Relaxed surfaces of AsS2 (C2)

Miller indices refer to the conventional cell with roughly a = 14.6 Å, b = 4.0 Å, c = 11.3 Å, beta = 123.4°. A slab's termination, or an adsorbate's site, needn't be the most stable one. Unless it was free, the lattice is the bulk crystal's, which may come from another functional.

A (001) slab (8 As and 16 S atoms), relaxed in r2SCAN+rVV10 with the first 12 atoms held:
24
Lattice="3.9636 0 0 -1.9818 7.287 0 0 0 30.7399" pbc="T T F"
S 1.216 3.92 11.646
As -0.323 2.297 12.422
S -0.836 6.432 12.422
S 1.146 0.855 13.609
As 1.659 4.99 13.61
S -0.765 3.367 14.386
S -0.434 6.512 16.354
As 0.003 0.866 17.123
S 1.489 4.011 17.147
S 1.489 2.289 18.299
As 0.003 5.435 18.322
S 1.548 7.075 19.092
S 3.541 0.262 6.845
S -0.486 4.955 7.561
As 2.08 1.869 7.689
As 2.08 6.421 8.725
S -0.488 3.334 8.83
S 1.57 0.751 9.58
S -0.752 2.823 21.152
S 1.142 5.399 21.855
As 1.737 1.213 21.988
As -0.237 3.933 23.034
S 1.162 7.022 23.126
S 1.221 2.334 23.882

A (001) slab (12 As and 24 S atoms), relaxed in r2SCAN+rVV10 with the first 14 atoms held:
36
Lattice="3.9636 0 0 -1.9818 7.287 0 0 0 40.1537" pbc="T T F"
S -0.765 3.367 14.386
S -0.434 6.512 16.354
As 0.003 0.866 17.123
S 1.489 4.011 17.147
S 1.489 2.289 18.299
As 0.003 5.435 18.322
S 1.548 7.075 19.092
S -0.765 2.934 21.059
As 1.659 1.31 21.835
S 1.146 5.446 21.836
As -0.323 4.004 23.024
S 1.146 7.155 23.023
S 1.216 2.38 23.8
S 1.548 5.525 25.768
S 3.554 0.285 6.857
S -0.472 4.975 7.572
As 2.094 1.892 7.704
As 2.095 6.442 8.735
S -0.477 3.357 8.846
S 1.585 0.77 9.592
S 1.214 3.928 11.681
S -0.854 6.45 12.426
As -0.267 2.31 12.452
S 1.139 0.846 13.614
As 1.716 4.99 13.609
As 0.063 7.162 26.55
S -0.498 3.006 26.554
S 3.454 1.318 27.721
As 2.043 4.454 27.702
S -0.435 6.085 28.478
S 1.221 1.832 30.564
S -0.848 4.411 31.266
As 3.711 0.223 31.405
As 1.737 2.945 32.444
S -0.828 6.032 32.542
S 3.194 1.347 33.296
